Relaxed structures: Cr(110) on NbN(001) (rock salt structure)

The metal film is strained to fit the substrate, and the learned potential PET-MAD placed it. DFT then relaxed the substrate's upper half and the film's two nearest planes, with the rest of the film rigid.

The substrate's slab alone (24 N and 24 Nb atoms), relaxed in r2SCAN+rVV10:
48
Lattice="3.1134 6.2269 0 -6.2269 6.2269 0 0 0 26.0639" pbc="T T F"
N -1.573 4.677 5.5
N 1.54 4.677 5.5
N -4.687 7.791 5.5
N -1.574 7.791 5.5
N 1.54 7.791 5.5
N -1.573 10.904 5.5
Nb -0.018 3.12 5.794
Nb -3.132 6.233 5.794
Nb -0.018 6.233 5.794
Nb 3.095 6.233 5.794
Nb -3.132 9.346 5.794
Nb -0.018 9.346 5.794
N 0 0 7.846
Nb -1.557 1.557 7.847
N -3.114 3.114 7.846
N 0 3.114 7.846
Nb -4.67 4.67 7.847
Nb -1.557 4.67 7.847
Nb 1.557 4.67 7.847
N -3.114 6.227 7.846
N 0 6.227 7.846
Nb -4.67 7.784 7.847
Nb -1.557 7.784 7.847
N -3.113 9.34 7.846
N -1.661 1.741 10.028
N 1.612 4.545 10.036
N -1.451 4.7 10.044
N -4.711 7.703 10.034
N -1.734 10.981 10.046
Nb -3.117 6.172 10.134
Nb 0.166 6.227 10.145
Nb 2.918 6.289 10.138
N -1.448 7.733 10.051
Nb 0.021 3.079 10.215
Nb -3.178 3.296 10.179
Nb -3.081 9.225 10.201
Nb -1.528 1.553 12.12
Nb -4.603 4.642 12.125
Nb -1.569 4.622 12.13
Nb 1.524 4.633 12.132
Nb -1.613 7.815 12.128
Nb -4.638 7.862 12.13
N -6.207 6.214 12.319
N -3.119 6.235 12.421
N -0.015 6.236 12.358
N -0.014 3.104 12.515
N 0.005 9.298 12.455
N -3.099 9.399 12.495

The substrate's slab alone (24 N and 24 Nb atoms), relaxed in r2SCAN+rVV10:
48
Lattice="3.1134 6.2269 0 -6.2269 6.2269 0 0 0 26.0639" pbc="T T F"
N -1.573 4.677 5.5
N 1.54 4.677 5.5
N -4.687 7.791 5.5
N -1.574 7.791 5.5
N 1.54 7.791 5.5
N -1.573 10.904 5.5
Nb -0.018 3.12 5.794
Nb -3.132 6.233 5.794
Nb -0.018 6.233 5.794
Nb 3.095 6.233 5.794
Nb -3.132 9.346 5.794
Nb -0.018 9.346 5.794
N 0 0 7.846
Nb -1.557 1.557 7.847
N -3.114 3.114 7.846
N 0 3.114 7.846
Nb -4.67 4.67 7.847
Nb -1.557 4.67 7.847
Nb 1.557 4.67 7.847
N -3.114 6.227 7.846
N 0 6.227 7.846
Nb -4.67 7.784 7.847
Nb -1.557 7.784 7.847
N -3.113 9.34 7.846
N -1.525 1.563 10.053
N -4.639 4.677 10.053
N -1.526 4.676 10.052
N 1.587 4.676 10.053
N -4.64 7.79 10.052
N -1.527 7.789 10.053
Nb -3.089 3.115 10.213
Nb 0.026 3.116 10.214
Nb -6.202 6.229 10.213
Nb -3.088 6.23 10.214
Nb 0.027 6.231 10.213
Nb -3.087 9.344 10.213
Nb -1.583 4.653 12.162
Nb 1.531 4.653 12.162
Nb -4.696 7.766 12.162
Nb -1.583 7.767 12.162
Nb 1.531 7.766 12.162
Nb -1.583 10.88 12.162
N -0.02 3.101 12.487
N -3.134 6.215 12.487
N -0.02 6.215 12.488
N 3.094 6.215 12.488
N -3.134 9.328 12.488
N -0.02 9.329 12.488

The strained film alone (40 Cr atoms), relaxed in r2SCAN+rVV10:
40
Lattice="3.1134 6.2269 0 -6.2269 6.2269 0 0 0 26.0639" pbc="T T F"
Cr 0.025 0.358 14.641
Cr 0.336 2.849 14.641
Cr -1.843 4.094 14.641
Cr -4.023 5.34 14.641
Cr 0.648 5.34 14.641
Cr -1.532 6.585 14.641
Cr -3.711 7.83 14.641
Cr 0.959 7.83 14.641
Cr -1.22 9.076 14.641
Cr -3.4 10.321 14.641
Cr -0.909 2.226 16.742
Cr -3.089 3.471 16.742
Cr 1.581 3.471 16.742
Cr -0.598 4.717 16.742
Cr -2.777 5.962 16.742
Cr 1.893 5.962 16.742
Cr -4.957 7.208 16.742
Cr -0.287 7.208 16.742
Cr -2.466 8.453 16.742
Cr -2.155 10.944 16.742
Cr 0.025 0.358 18.841
Cr 0.336 2.849 18.841
Cr -1.843 4.094 18.841
Cr -4.023 5.34 18.841
Cr 0.647 5.34 18.841
Cr -1.532 6.585 18.841
Cr -3.711 7.83 18.841
Cr 0.959 7.83 18.841
Cr -1.221 9.076 18.841
Cr -3.4 10.321 18.841
Cr -0.909 2.226 20.924
Cr -3.089 3.471 20.924
Cr 1.581 3.472 20.924
Cr -0.598 4.717 20.924
Cr -2.778 5.962 20.924
Cr 1.893 5.962 20.924
Cr -4.957 7.208 20.924
Cr -0.287 7.208 20.924
Cr -2.466 8.453 20.924
Cr -2.155 10.944 20.924
